Relaxed surfaces of Cu2GeTeSe2 (Imm2)

Miller indices refer to the conventional cell with roughly a = 4.1 Å, b = 12.1 Å, c = 5.8 Å. A slab's termination, or an adsorbate's site, needn't be the most stable one. Unless it was free, the lattice is the bulk crystal's, which may come from another functional.

A (101) slab with CO added as an adsorbate (CCu6Ge3OSe6Te3), relaxed in RPBE with the first 12 atoms held:
20
Lattice="7.0935 0 0 -3.4424 6.2022 0 0 0 22.0002" pbc="T T F"
Te 3.626 6.16 5.773
Se 3.556 1.972 5.934
Se -0.001 4.066 5.934
Ge 2.344 3.982 6.601
Cu 5.868 2.091 6.764
Cu -1.019 6.146 6.764
Se 5.849 2.021 9.281
Te 2.425 4.12 9.332
Se -1.072 6.095 9.281
Ge 1.086 1.844 10.015
Cu 4.645 0.082 10.219
Cu -2.183 4.101 10.219
Te 1.199 1.956 12.716
Se -2.229 4.094 12.657
Se 1.333 6.03 12.657
Cu 3.779 1.981 12.86
Cu 0.022 4.172 13.678
Ge 3.567 5.924 13.847
C 0.046 4.157 15.53
O 0.013 4.175 16.68
